Relaxed structures from a DFT study of an O vacancy in amorphous In-Ga-Zn oxide (In:Ga:Zn = 2:1:3)

They can include metastable forms and reference structures, such as a clean host or a free molecule. Learned potentials proposed many of the starting structures, and made any amorphous part.

A periodic cell (Ga12In24O89Zn36, charge +2), relaxed in HSE06:
161
Lattice="12.7144 0 0 0 12.7144 0 0 0 12.7144" pbc="T T T"
O 1.805 3.286 0.062
Zn 10.198 11.019 0.145
O 12.175 11.257 0.325
O 9.177 0.071 0.603
Zn 7.707 9.234 0.571
Zn 12.651 9.311 0.636
O 11.889 1.566 0.671
Zn 9.967 1.987 0.913
Zn 4.704 7.478 1.038
O 5.843 0.272 1.06
Zn 10.106 7.425 1.057
O 1.79 9.181 1.093
Zn 5.176 11.218 1.066
In 3.445 4.128 1.152
Ga 0.102 0.022 1.254
O 1.878 0.529 1.268
Ga 0.453 5.985 1.32
O 9.616 9.419 1.257
Zn 0.296 3.027 1.363
O 6.582 7.862 1.385
O 12.084 7.542 1.515
In 7.11 5.847 1.582
O 11.961 4.643 1.654
O 4.945 5.556 1.68
O 7.103 10.632 1.834
In 7.617 0.011 2.102
O 2.042 5.494 2.137
O 9.087 6.059 2.154
O 4.21 10.437 2.6
O 9.75 2.377 2.839
O 3.701 3.127 2.945
Zn 2.524 1.364 2.952
O 6.97 1.819 2.954
In 10.438 4.445 3.042
O 4.35 7.861 3.041
In 2.546 9.126 2.984
O 12.216 12.493 2.975
In 6.065 9.207 3.133
O 1.032 2.745 3.161
In 9.212 10.066 3.329
Zn 10.577 0.709 3.477
Ga 4.854 6.118 3.474
Zn 12.018 7.905 3.511
O 9.043 12.144 3.592
Zn 5.198 2.13 3.811
O 7.926 8.541 3.825
In 2.243 4.349 3.915
O 6.636 5.894 3.868
O 3.927 0.696 4.084
Ga 8.027 2.687 4.12
O 10.903 6.329 4.132
O 1.156 8.018 4.057
In 8.68 6.68 4.316
O 10.854 9.227 4.267
O 8.764 4.407 4.47
O 2.007 10.667 4.481
In 4.053 11.454 4.516
O 6.033 10.678 4.604
Zn 12.67 2.355 4.721
O 3.801 5.452 4.753
In 0.272 11.887 4.808
O 11.335 3.652 4.933
O 1.198 1.014 5.344
O 6.316 3.006 5.269
O 11.205 0.383 5.406
O 8.703 1.837 5.639
O 1.163 4.536 5.683
In 12.067 5.588 5.677
Zn 6.543 4.837 5.85
In 1.394 8.966 5.923
O 8.846 10.445 5.856
In 9.179 12.514 5.948
Zn 3.931 6.794 6.12
O 3.487 8.617 6.144
Ga 6.992 10.659 6.139
O 12.45 10.461 6.242
In 10.365 9.027 6.289
In 9.658 3.623 6.354
O 8.973 7.358 6.37
O 12.656 7.369 6.574
O 4.18 11.16 6.599
Zn 6.667 1.686 6.684
O 7.162 12.395 6.789
Ga 1.866 1.544 6.944
O 5.699 6.266 6.929
Zn 11.542 0.969 7.234
O 2.999 2.959 7.213
O 6.361 9.336 7.248
Ga 2.082 4.507 7.288
O 8.081 4.767 7.266
O 11.005 5.046 7.379
Ga 4.496 9.524 7.449
O 2.956 6.06 7.666
In 7.2 7.515 7.713
O 5.11 1.259 7.931
Ga 4.102 12.434 7.885
O 2.337 0.121 8.014
O 0.319 1.892 7.966
O 10.453 2.554 7.982
Zn 9.571 6.09 8.021
O 9.998 12.606 7.956
O 1.228 9.202 8.075
Ga 12.492 10.321 8.098
O 10.922 9.331 8.291
O 7.666 1.929 8.55
In 0.53 6.93 8.492
Zn 11.985 3.627 8.597
O 0.896 4.786 8.702
Zn 6.597 0.062 8.824
Ga 9.354 1.405 8.895
Zn 7.402 3.849 8.87
In 4.586 5.91 8.917
Zn 4.092 2.584 8.955
O 8.825 7.502 9.146
O 4.198 8.769 9.096
O 5.042 11.493 9.131
O 12.391 11.626 9.347
Zn 1.14 0.759 9.426
O 5.492 4.008 9.369
O 6.164 7.001 9.642
Zn 2.401 9.25 9.615
Zn 10.425 11.732 9.696
O 11.583 6.626 9.9
O 2.468 2.382 10.088
O 1.67 7.496 10.102
O 7.794 12.142 10.147
O 8.684 4.75 10.18
In 10.452 8.481 10.243
O 10.141 0.967 10.529
Zn 7.805 10.395 10.642
O 12.09 3.595 10.656
O 3.483 5.147 10.708
In 1.508 4.131 10.754
Zn 5.304 8.693 10.78
Zn 4.151 11.563 10.799
In 7.822 6.679 10.893
O 2.281 10.653 10.945
O 9.778 10.396 10.965
In 10.581 4.996 11.205
Zn 0.391 11.165 11.179
O 0.643 0.56 11.255
Zn 5.252 4.358 11.318
Zn 0.123 7.366 11.311
Zn 11.749 1.753 11.378
O 7.263 8.794 11.412
O 12.167 9.11 11.434
O 4.218 0.623 11.514
Zn 2.697 6.684 11.523
Zn 8.433 0.564 11.564
O 7.153 1.99 11.729
Zn 8.009 3.675 11.828
O 9.75 6.913 11.895
In 2.413 1.372 12.077
O 3.986 7.874 12.102
O 4.86 10.331 12.119
O 0.948 5.904 12.232
O 6.868 5.284 12.257
Ga 5.559 1.47 12.455
Zn 3.037 9.664 12.486
O 4.719 3.097 12.647
O 9.757 3.6 12.585

A periodic cell (Ga12In24O89Zn36, charge +2), relaxed in r2SCAN:
161
Lattice="12.7144 0 0 0 12.7144 0 0 0 12.7144" pbc="T T T"
O 4.758 3.041 0.015
O 9.481 3.419 0.033
O 1.63 3.159 0.156
Zn 10.133 11.013 0.167
O 12.098 11.229 0.367
O 9.082 0.012 0.64
Zn 7.72 9.186 0.573
O 11.776 1.487 0.702
Zn 12.574 9.303 0.685
Zn 9.851 1.84 1.027
In 3.328 4.181 1.015
O 5.83 0.252 1.051
Zn 4.671 7.424 1.079
O 1.721 9.189 1.13
Zn 5.193 11.179 1.05
Zn 10.047 7.448 1.156
O 1.854 0.477 1.305
Ga 0.277 5.962 1.283
O 6.577 7.792 1.327
O 9.601 9.417 1.269
Ga 0.071 12.695 1.27
Zn 0.156 2.952 1.416
O 11.708 4.586 1.457
In 7.08 5.742 1.539
O 12.034 7.557 1.567
O 4.888 5.524 1.67
O 7.058 10.601 1.768
O 1.858 5.496 2.064
O 9.056 6 2.162
In 7.548 12.671 2.2
O 4.228 10.427 2.576
O 9.728 2.327 2.935
O 3.588 3.174 2.898
Zn 2.455 1.415 2.963
O 6.93 1.81 3.002
In 2.56 9.154 2.993
O 12.217 12.466 3.001
In 10.393 4.39 3.109
O 4.346 7.837 3.073
In 6.088 9.15 3.101
O 0.873 2.782 3.198
In 9.25 10.065 3.44
Zn 10.617 0.708 3.526
Ga 4.816 6.062 3.469
Zn 12.094 7.904 3.562
O 9.063 12.158 3.601
O 7.97 8.486 3.705
Zn 5.125 2.187 3.801
O 6.591 5.822 3.838
In 2.126 4.387 3.887
O 3.897 0.718 4.039
O 10.965 6.306 4.07
O 1.238 8.011 4.118
Ga 7.988 2.651 4.208
In 8.66 6.634 4.282
O 10.981 9.289 4.276
O 8.706 4.401 4.495
O 2.097 10.703 4.517
O 6.147 10.652 4.528
In 4.167 11.483 4.502
O 3.688 5.48 4.739
Zn 12.595 2.407 4.837
In 0.342 11.939 4.818
O 11.263 3.699 5.031
O 1.216 1.101 5.323
O 6.221 2.94 5.337
O 11.216 0.391 5.439
O 1.102 4.553 5.739
O 8.701 1.902 5.751
Zn 6.404 4.811 5.795
In 11.997 5.653 5.758
O 8.855 10.415 5.809
In 1.449 9.047 5.947
In 9.151 12.517 5.934
Zn 3.824 6.885 6.022
O 9.098 7.372 6.225
Ga 6.949 10.653 6.181
In 10.439 9.018 6.298
O 12.575 10.531 6.262
O 3.515 8.702 6.356
In 9.542 3.78 6.47
O 12.594 7.497 6.572
O 4.542 11.208 6.554
O 7.163 12.437 6.636
O 5.622 6.371 6.741
Zn 6.678 1.609 6.765
Ga 1.842 1.553 6.964
Zn 11.464 1.063 7.233
O 7.886 4.906 7.192
O 2.984 2.967 7.259
Ga 2.033 4.506 7.345
O 6.493 9.257 7.346
O 10.987 5.068 7.483
In 7.489 7.277 7.577
Ga 4.649 9.508 7.642
O 2.844 6.132 7.661
Ga 4.082 12.313 7.918
O 2.316 0.094 7.975
O 0.289 1.902 7.991
O 10.419 2.617 8.024
O 9.893 12.705 7.978
Ga 12.581 10.416 8.102
O 1.283 9.231 8.152
O 5.04 1.134 8.294
O 10.896 9.635 8.264
In 0.702 7.013 8.445
O 7.593 2.192 8.6
Zn 11.957 3.639 8.69
In 4.698 6.16 8.69
O 0.892 4.794 8.82
Ga 9.27 1.522 8.911
Zn 7.248 4.232 8.899
Zn 10.081 5.942 8.898
Zn 3.918 2.61 9.036
O 4.246 10.84 9.042
O 8.984 7.567 9.215
O 4.381 8.273 9.229
Zn 1.066 0.704 9.433
O 5.179 4.124 9.405
O 6.613 6.424 9.372
O 12.418 11.714 9.354
Zn 6.417 0.921 9.612
Zn 2.588 9.317 9.601
Zn 10.427 11.759 9.595
O 11.671 6.92 9.672
In 10.511 8.687 10.14
O 2.328 2.369 10.155
O 8.883 4.749 10.152
O 1.715 7.579 10.195
O 7.293 12.13 10.35
O 9.988 0.935 10.545
Zn 7.711 10.379 10.591
O 11.954 3.476 10.75
Zn 4.032 11.563 10.818
In 1.333 4.093 10.913
In 7.984 6.653 10.938
Zn 5.314 8.762 10.947
O 9.677 10.527 10.929
O 2.215 10.615 11.02
Zn 0.335 11.121 11.219
O 0.586 0.491 11.304
Zn 2.906 6.706 11.271
Zn 0.08 7.407 11.269
O 4.209 0.633 11.399
Zn 11.657 1.617 11.4
O 7.003 1.909 11.417
Zn 5.192 4.351 11.361
O 7.255 8.723 11.383
O 12.144 9.177 11.445
Zn 8.363 0.42 11.616
Zn 7.989 3.591 11.597
O 3.258 4.948 11.588
In 10.801 4.826 11.973
O 9.863 6.759 12.037
In 2.364 1.322 12.104
O 0.271 5.727 12.131
O 4.828 10.355 12.091
O 6.875 5.207 12.188
O 3.981 7.913 12.167
Ga 5.523 1.437 12.465
Zn 2.981 9.652 12.541

A periodic cell (Ga12In24O89Zn36, charge +2), relaxed in HSE06:
161
Lattice="12.7144 0 0 0 12.7144 0 0 0 12.7144" pbc="T T T"
O 4.78 3.058 0.018
Zn 10.144 11.001 0.146
O 1.647 3.155 0.152
O 12.104 11.226 0.369
O 9.093 0.014 0.626
Zn 7.705 9.19 0.574
O 11.797 1.488 0.705
Zn 12.584 9.293 0.684
O 5.87 0.261 1.023
Zn 9.875 1.837 1.047
In 3.343 4.179 1.006
Zn 4.67 7.436 1.096
Zn 10.054 7.437 1.146
O 1.725 9.198 1.139
Zn 5.202 11.199 1.05
O 1.847 0.474 1.287
Ga 0.281 5.965 1.303
O 6.572 7.801 1.341
O 9.594 9.412 1.254
Ga 0.069 12.688 1.281
Zn 0.18 2.951 1.424
O 11.718 4.583 1.492
In 7.079 5.767 1.541
O 12.033 7.551 1.587
O 4.892 5.536 1.676
O 7.067 10.608 1.785
O 1.865 5.484 2.059
O 9.047 5.998 2.175
In 7.568 12.68 2.178
O 4.229 10.436 2.566
Zn 2.484 1.416 2.927
O 9.75 2.333 2.942
O 3.614 3.18 2.881
O 6.955 1.797 3.004
In 2.558 9.188 2.992
O 12.23 12.47 3.012
In 10.393 4.397 3.132
O 4.349 7.859 3.082
In 6.083 9.164 3.104
O 0.922 2.787 3.193
In 9.224 10.069 3.395
Ga 4.824 6.088 3.466
Zn 10.617 0.697 3.561
Zn 12.07 7.917 3.592
O 9.057 12.144 3.581
O 7.964 8.495 3.696
Zn 5.145 2.178 3.79
O 6.594 5.837 3.838
In 2.168 4.388 3.87
O 3.907 0.716 4.022
O 10.957 6.304 4.107
O 1.221 8.072 4.095
Ga 7.999 2.649 4.207
In 8.651 6.645 4.276
O 10.911 9.278 4.298
O 8.707 4.402 4.496
O 6.104 10.639 4.535
O 2.117 10.723 4.509
In 4.156 11.49 4.5
O 3.687 5.509 4.724
Zn 12.673 2.486 4.848
In 0.355 11.947 4.819
O 11.266 3.7 5.032
O 6.234 2.946 5.324
O 1.191 1.099 5.353
O 11.188 0.326 5.451
O 8.717 1.906 5.742
O 1.114 4.485 5.715
Zn 6.43 4.822 5.783
In 12.018 5.627 5.764
O 8.779 10.445 5.814
In 1.458 9.03 5.95
In 9.126 12.518 5.94
Zn 3.832 6.883 6.047
O 9.028 7.386 6.224
O 12.633 10.528 6.242
Ga 6.875 10.687 6.194
In 10.293 9.059 6.276
O 3.504 8.702 6.384
In 9.54 3.786 6.466
O 0.047 7.387 6.555
O 4.559 11.218 6.557
O 7.143 12.464 6.621
Zn 6.678 1.63 6.76
O 5.632 6.374 6.755
Ga 1.836 1.546 6.982
Zn 11.45 1.066 7.204
O 7.886 4.897 7.187
O 2.979 2.953 7.269
Ga 2.036 4.493 7.333
O 6.473 9.278 7.368
O 10.976 5.07 7.471
In 7.456 7.303 7.597
O 2.874 6.09 7.672
Ga 4.631 9.508 7.668
Ga 4.088 12.315 7.922
O 2.323 0.09 7.978
O 0.276 1.881 7.995
O 10.42 2.622 8.009
O 9.877 12.711 7.975
Ga 12.571 10.393 8.067
O 1.26 9.209 8.163
O 10.891 9.601 8.191
O 5.034 1.13 8.319
In 0.72 6.987 8.457
O 7.598 2.181 8.586
Zn 11.961 3.631 8.691
In 4.708 6.163 8.693
O 0.9 4.778 8.812
Ga 9.275 1.531 8.895
Zn 7.248 4.214 8.885
Zn 10.065 5.937 8.895
Zn 3.922 2.62 9.039
O 4.242 10.848 9.042
O 8.984 7.579 9.222
O 4.352 8.272 9.243
O 12.404 11.666 9.344
Zn 1.056 0.678 9.42
O 5.192 4.147 9.412
O 6.59 6.505 9.392
Zn 6.441 0.905 9.599
O 11.662 6.931 9.642
Zn 2.557 9.29 9.612
Zn 10.432 11.8 9.603
O 8.824 4.75 10.117
In 10.527 8.706 10.083
O 2.331 2.372 10.163
O 1.692 7.545 10.211
O 7.306 12.124 10.356
O 9.991 0.95 10.531
Zn 7.734 10.37 10.572
O 11.967 3.492 10.759
Zn 4.017 11.551 10.825
In 1.345 4.084 10.913
In 7.994 6.648 10.931
O 9.693 10.52 10.895
Zn 5.315 8.751 10.957
O 2.206 10.596 11.024
Zn 0.329 11.106 11.215
O 0.574 0.485 11.281
Zn 2.886 6.716 11.318
Zn 0.037 7.381 11.255
O 4.179 0.619 11.439
Zn 11.656 1.63 11.406
O 6.995 1.922 11.408
Zn 5.2 4.37 11.37
O 7.26 8.726 11.385
O 12.11 9.154 11.454
Zn 8.361 0.444 11.61
Zn 8.003 3.604 11.607
O 3.25 4.951 11.59
In 10.839 4.807 12.028
In 2.337 1.313 12.093
O 9.859 6.69 12.052
O 4.825 10.355 12.1
O 6.893 5.223 12.203
O 0.263 5.72 12.156
O 3.981 7.917 12.183
Ga 5.516 1.445 12.451
Zn 2.985 9.656 12.548
O 9.519 3.384 12.713

A periodic cell (Ga12In24O89Zn36), relaxed in r2SCAN:
161
Lattice="12.7144 0 0 0 12.7144 0 0 0 12.7144" pbc="T T T"
O 1.738 3.26 0.132
Zn 10.139 11.009 0.095
O 12.092 11.251 0.318
O 9.112 0.024 0.583
Zn 7.821 9.12 0.644
Zn 5.476 11.082 0.568
O 11.824 1.509 0.662
Zn 12.47 9.278 0.694
O 5.976 0.192 0.811
Zn 9.905 1.841 1.014
In 3.43 4.227 1.079
O 2.253 6.005 1.107
Zn 10.067 7.381 1.14
O 1.866 0.507 1.21
Zn 4.586 7.634 1.19
O 1.587 9.322 1.151
Ga 0.093 12.698 1.227
O 9.695 9.413 1.296
Zn 0.218 2.971 1.376
O 11.692 4.533 1.44
O 6.547 7.835 1.388
In 7.046 5.8 1.46
Ga 0.377 5.961 1.49
O 11.988 7.541 1.581
O 4.248 10.047 1.654
O 4.966 5.6 1.788
O 7.124 10.631 1.78
In 7.569 0.005 2.133
O 8.967 6.017 2.165
Zn 2.488 1.436 2.86
O 6.93 1.85 2.925
O 9.732 2.32 2.91
In 2.577 9.399 2.949
O 3.593 3.329 2.958
O 12.234 12.47 2.965
O 0.974 2.718 3.134
In 10.407 4.459 3.11
In 6.025 9.282 3.065
O 4.31 7.961 3.203
O 0.522 5.69 3.378
In 9.31 10.062 3.384
Zn 10.64 0.719 3.536
O 4.056 0.705 3.636
Ga 4.806 6.2 3.578
Zn 12.106 7.835 3.595
O 9.05 12.157 3.577
O 7.903 8.599 3.733
Zn 5.141 2.269 3.778
In 2.079 4.47 3.949
Ga 8.03 2.641 4.13
O 1.185 8.392 4.092
O 6.505 5.937 4.168
O 10.711 6.396 4.189
In 8.531 6.679 4.313
O 2.263 10.971 4.345
O 8.678 4.381 4.444
O 10.965 9.278 4.378
O 5.71 10.577 4.669
Zn 0.011 2.5 4.817
O 3.619 5.608 4.803
In 0.387 11.947 4.78
O 11.262 3.664 4.952
In 4.046 11.917 5.011
O 6.183 2.945 5.322
O 11.188 0.277 5.413
O 1.234 1.108 5.368
In 12.113 5.603 5.57
O 8.673 1.877 5.697
O 1.079 4.27 5.826
O 8.751 10.407 5.778
Zn 6.31 4.815 5.888
In 9.089 12.5 5.905
In 1.452 8.963 6.039
Ga 6.899 10.55 6.108
Zn 3.837 6.903 6.215
O 8.829 7.392 6.288
In 10.21 8.931 6.296
O 0.148 10.618 6.338
In 9.536 3.81 6.4
O 3.529 8.799 6.399
O 0.08 7.328 6.546
O 7.03 12.371 6.496
Zn 6.631 1.59 6.699
Ga 1.807 1.571 7.035
Zn 11.461 1.045 7.145
O 5.482 6.255 7.074
O 7.843 4.887 7.201
O 3 2.951 7.324
O 6.389 9.224 7.325
Ga 2.018 4.472 7.394
O 10.987 5.086 7.359
Ga 4.07 12.43 7.529
O 2.751 6.128 7.726
In 7.293 7.214 7.723
Ga 4.595 9.335 7.83
O 10.398 2.607 7.94
O 9.91 12.654 7.92
O 0.235 1.845 8.033
O 2.329 0.135 8.058
Ga 12.553 10.344 8.123
O 5.07 1.154 8.215
O 10.854 9.569 8.172
O 1.199 9.102 8.311
O 7.622 2.064 8.485
In 0.664 6.936 8.531
O 4.41 10.996 8.63
Zn 11.911 3.611 8.675
Zn 7.231 4.001 8.81
O 0.823 4.744 8.816
Zn 10.034 5.9 8.79
Ga 9.3 1.467 8.852
Zn 3.976 2.58 9.059
In 4.431 6.071 9.081
O 8.908 7.481 9.169
O 4.14 8.299 9.288
Zn 1.02 0.596 9.426
O 5.34 4.04 9.384
O 12.372 11.609 9.411
Zn 6.437 0.756 9.462
O 11.56 6.916 9.644
Zn 10.352 11.747 9.612
O 6.278 6.875 9.735
Zn 2.407 9.047 9.883
O 8.712 4.719 10.015
In 10.402 8.689 10.105
O 7.602 12.177 10.12
O 2.378 2.441 10.17
O 1.63 7.34 10.417
O 10.052 0.951 10.49
Zn 4.132 11.446 10.52
O 11.989 3.449 10.722
Zn 7.482 10.436 10.776
In 1.386 4.194 10.874
O 3.429 5.226 10.941
In 7.994 6.584 10.942
Zn 5.465 8.458 10.9
O 9.632 10.507 10.927
O 2.364 10.588 11.07
Zn 0.39 11.067 11.241
O 0.632 0.463 11.287
O 4.202 0.507 11.321
O 6.986 1.912 11.306
Zn 5.198 4.351 11.328
Zn 12.608 7.328 11.328
Zn 11.71 1.611 11.358
O 12.082 9.15 11.424
O 5.515 10.418 11.443
Zn 8.004 3.571 11.52
O 7.525 8.633 11.509
Zn 8.397 0.485 11.565
In 2.41 1.365 12.036
Zn 2.623 6.7 11.979
In 10.902 4.756 12.07
O 9.854 6.63 12.053
O 6.859 5.132 12.187
O 0.168 5.657 12.174
O 3.993 8.05 12.181
Ga 5.503 1.415 12.31
O 4.642 3 12.63
O 9.492 3.348 12.652
Zn 3.035 9.757 12.709

A periodic cell (Ga12In24O89Zn36), relaxed in HSE06:
161
Lattice="12.7144 0 0 0 12.7144 0 0 0 12.7144" pbc="T T T"
O 1.757 3.255 0.128
Zn 10.146 10.997 0.076
O 12.096 11.25 0.32
O 9.114 0.024 0.576
Zn 7.807 9.125 0.649
Zn 5.467 11.098 0.579
O 11.838 1.508 0.661
Zn 12.478 9.27 0.696
O 5.998 0.203 0.802
Zn 9.921 1.838 1.026
In 3.441 4.229 1.084
O 2.249 5.98 1.108
Zn 10.072 7.367 1.135
O 1.856 0.517 1.194
Zn 4.591 7.668 1.205
O 1.589 9.313 1.166
Ga 0.091 12.696 1.235
O 9.685 9.411 1.289
Zn 0.235 2.969 1.375
In 7.044 5.824 1.442
O 6.547 7.846 1.406
O 11.693 4.528 1.464
Ga 0.378 5.96 1.501
O 11.986 7.535 1.591
O 4.243 10.041 1.645
O 4.98 5.614 1.794
O 7.113 10.637 1.79
In 7.58 0.002 2.121
O 8.949 6.016 2.173
Zn 2.507 1.44 2.837
O 6.954 1.832 2.93
O 9.751 2.313 2.916
O 3.605 3.359 2.958
In 2.577 9.425 2.953
O 12.245 12.473 2.973
O 1.008 2.736 3.129
In 10.408 4.457 3.126
In 6.032 9.294 3.079
O 4.321 7.984 3.215
O 0.539 5.705 3.386
In 9.307 10.057 3.358
O 4.064 0.728 3.645
Zn 10.632 0.692 3.555
Ga 4.821 6.221 3.575
Zn 12.102 7.838 3.608
O 9.043 12.133 3.563
O 7.909 8.606 3.731
Zn 5.159 2.282 3.768
In 2.095 4.494 3.944
Ga 8.046 2.63 4.13
O 1.166 8.458 4.096
O 6.509 5.958 4.188
O 10.708 6.383 4.206
In 8.528 6.682 4.304
O 2.283 11.036 4.273
O 8.684 4.371 4.439
O 10.921 9.263 4.393
O 5.688 10.578 4.673
Zn 0.051 2.53 4.805
O 3.622 5.636 4.786
In 0.404 11.942 4.775
O 11.271 3.662 4.95
In 4.041 11.938 5.004
O 6.2 2.944 5.319
O 11.171 0.223 5.419
O 1.207 1.099 5.388
In 12.115 5.585 5.575
O 8.697 1.87 5.688
O 1.094 4.263 5.814
O 8.707 10.426 5.789
Zn 6.345 4.821 5.88
In 9.072 12.499 5.908
In 1.453 8.915 6.059
Ga 6.864 10.57 6.114
Zn 3.85 6.883 6.239
O 8.783 7.397 6.282
In 10.119 8.951 6.282
O 0.225 10.617 6.333
In 9.542 3.807 6.393
O 3.515 8.782 6.419
O 0.186 7.243 6.547
O 7.018 12.386 6.483
Zn 6.619 1.595 6.703
Ga 1.798 1.564 7.043
Zn 11.444 1.043 7.123
O 5.503 6.256 7.091
O 7.864 4.874 7.192
O 2.984 2.942 7.326
O 6.369 9.243 7.334
Ga 2.017 4.467 7.391
O 10.98 5.084 7.351
Ga 4.07 12.429 7.534
O 2.782 6.093 7.749
In 7.275 7.239 7.732
Ga 4.577 9.337 7.84
O 10.399 2.608 7.928
O 9.891 12.659 7.915
O 0.221 1.822 8.031
O 2.331 0.136 8.059
O 10.854 9.55 8.118
Ga 12.549 10.325 8.092
O 5.067 1.147 8.229
O 1.172 9.072 8.319
O 7.627 2.071 8.481
In 0.669 6.912 8.548
O 4.388 10.994 8.636
Zn 11.918 3.595 8.68
Ga 9.301 1.475 8.839
Zn 7.234 4.012 8.802
O 0.828 4.735 8.817
Zn 10.017 5.905 8.777
Zn 3.974 2.587 9.05
In 4.448 6.067 9.089
O 8.903 7.502 9.164
O 4.137 8.293 9.293
Zn 0.98 0.536 9.395
O 5.342 4.048 9.386
O 12.357 11.569 9.397
Zn 6.452 0.78 9.473
O 11.549 6.931 9.621
Zn 10.34 11.765 9.608
O 6.284 6.882 9.735
Zn 2.394 9.026 9.882
O 8.696 4.736 10.009
In 10.415 8.707 10.06
O 7.6 12.182 10.132
O 2.394 2.461 10.186
O 1.608 7.327 10.43
O 10.051 0.958 10.475
Zn 4.119 11.445 10.533
O 11.998 3.458 10.729
Zn 7.47 10.436 10.768
In 1.395 4.19 10.877
O 3.433 5.231 10.937
In 8.004 6.597 10.934
Zn 5.455 8.459 10.913
O 9.635 10.496 10.901
O 2.353 10.57 11.071
Zn 0.382 11.052 11.24
O 0.622 0.457 11.26
O 6.976 1.929 11.31
Zn 5.205 4.359 11.329
Zn 12.575 7.306 11.318
O 4.184 0.507 11.361
Zn 11.708 1.619 11.358
O 12.054 9.133 11.436
Zn 8.014 3.59 11.531
O 7.516 8.632 11.513
O 5.508 10.422 11.451
Zn 8.395 0.508 11.562
In 2.382 1.36 12.016
Zn 2.625 6.69 11.982
In 10.916 4.741 12.095
O 9.849 6.588 12.065
O 6.875 5.155 12.187
O 0.162 5.648 12.187
O 3.987 8.041 12.19
Ga 5.496 1.429 12.318
O 9.518 3.32 12.625
O 4.681 3.03 12.656
Zn 3.023 9.742 12.711

A periodic cell (Ga12In24O89Zn36), relaxed in r2SCAN:
161
Lattice="12.7144 0 0 0 12.7144 0 0 0 12.7144" pbc="T T T"
O 9.541 3.441 0.004
O 1.748 3.284 0.127
Zn 10.146 11.052 0.099
O 12.102 11.276 0.315
O 9.104 0.052 0.544
Zn 5.479 11.1 0.552
O 11.827 1.539 0.669
Zn 7.831 9.144 0.664
Zn 12.481 9.308 0.685
O 5.965 0.208 0.781
Zn 9.899 1.86 0.989
In 3.449 4.259 1.059
O 2.27 6.037 1.126
Zn 10.085 7.418 1.131
O 1.603 9.329 1.129
Ga 0.095 0.012 1.226
O 1.868 0.529 1.216
Zn 4.605 7.695 1.2
O 9.706 9.449 1.304
Zn 0.23 3 1.373
O 6.558 7.876 1.429
O 11.733 4.58 1.455
In 7.053 5.84 1.478
Ga 0.402 6.002 1.513
O 12.002 7.576 1.59
O 4.261 10.063 1.648
O 4.97 5.641 1.788
O 7.132 10.661 1.786
In 7.565 0.041 2.092
O 8.982 6.067 2.168
Zn 2.496 1.467 2.848
O 6.938 1.888 2.893
O 9.737 2.35 2.901
O 3.599 3.362 2.938
In 2.573 9.42 2.934
O 12.22 12.49 2.961
O 0.984 2.746 3.134
In 10.421 4.5 3.098
In 6.035 9.332 3.091
O 4.322 8.009 3.23
O 0.544 5.727 3.407
In 9.308 10.115 3.377
Zn 10.632 0.742 3.534
O 4.074 0.739 3.607
Ga 4.815 6.241 3.576
Zn 12.093 7.881 3.604
O 9.024 12.205 3.585
Zn 5.151 2.313 3.726
O 7.911 8.654 3.77
In 2.099 4.492 3.95
Ga 8.066 2.671 4.075
O 1.171 8.444 4.09
O 6.522 5.978 4.151
O 10.724 6.431 4.196
In 8.547 6.724 4.308
O 2.258 11.015 4.294
O 8.691 4.409 4.435
O 10.951 9.323 4.39
O 5.764 10.673 4.685
Zn 0.018 2.527 4.814
O 3.635 5.639 4.803
In 0.382 11.97 4.773
O 11.267 3.691 4.944
In 4.029 11.949 4.97
O 6.165 3.012 5.271
O 11.182 0.314 5.417
O 1.231 1.127 5.369
In 12.14 5.623 5.561
O 8.621 1.889 5.676
O 1.1 4.275 5.83
O 8.747 10.47 5.801
Zn 6.32 4.861 5.876
In 9.097 12.543 5.937
In 1.458 8.983 6.045
Zn 3.847 6.929 6.222
Ga 6.908 10.576 6.152
O 8.831 7.416 6.294
In 10.195 8.97 6.304
O 0.165 10.649 6.339
In 9.541 3.845 6.391
O 3.54 8.831 6.397
O 0.128 7.331 6.545
Zn 6.637 1.725 6.646
O 7.044 12.372 6.756
Ga 1.805 1.598 7.034
O 5.497 6.284 7.072
Zn 11.477 1.066 7.159
O 7.837 4.875 7.214
O 3.019 2.952 7.34
O 6.402 9.234 7.336
Ga 2.046 4.478 7.399
O 10.997 5.118 7.352
Ga 4.007 12.439 7.47
O 2.778 6.137 7.73
In 7.307 7.217 7.738
Ga 4.607 9.359 7.832
O 10.4 2.643 7.927
O 9.927 12.694 7.935
O 0.24 1.884 8.038
O 2.296 0.138 8.051
O 5.073 1.136 8.106
Ga 12.563 10.383 8.126
O 10.868 9.59 8.171
O 1.205 9.132 8.312
O 7.617 2.025 8.469
In 0.689 6.951 8.531
O 4.486 11.051 8.6
Zn 11.92 3.646 8.669
Zn 6.601 0.213 8.805
Zn 7.244 3.955 8.835
O 0.845 4.761 8.815
Zn 10.05 5.912 8.803
Ga 9.313 1.519 8.868
Zn 4.043 2.53 9.067
In 4.449 6.077 9.089
O 8.925 7.501 9.175
O 4.151 8.329 9.286
O 5.349 4.045 9.387
O 12.37 11.644 9.415
Zn 1.048 0.67 9.45
O 11.585 6.927 9.646
Zn 10.348 11.774 9.631
O 6.289 6.896 9.736
Zn 2.415 9.072 9.883
O 8.725 4.733 10.017
In 10.435 8.7 10.109
O 7.667 12.122 10.065
O 2.4 2.44 10.157
O 1.662 7.357 10.408
O 10.06 0.985 10.498
Zn 4.161 11.481 10.502
O 12.007 3.475 10.717
Zn 7.525 10.411 10.789
In 1.416 4.204 10.863
In 8.01 6.601 10.946
Zn 5.473 8.476 10.899
O 9.661 10.505 10.943
O 3.448 5.242 10.956
O 2.388 10.622 11.053
Zn 0.406 11.105 11.232
O 0.647 0.494 11.302
O 4.204 0.527 11.304
Zn 5.227 4.35 11.331
Zn 12.646 7.354 11.326
Zn 11.723 1.639 11.363
O 7.081 2.001 11.439
O 12.123 9.175 11.413
O 5.54 10.437 11.423
Zn 8.349 0.532 11.507
O 7.528 8.629 11.539
Zn 8.051 3.635 11.584
In 2.442 1.391 12.05
Zn 2.639 6.72 11.988
O 9.886 6.674 12.043
In 10.951 4.803 12.074
Ga 5.541 1.431 12.241
O 6.865 5.184 12.203
O 0.208 5.688 12.176
O 4.006 8.075 12.182
O 4.624 2.996 12.608
Zn 3.045 9.785 12.691
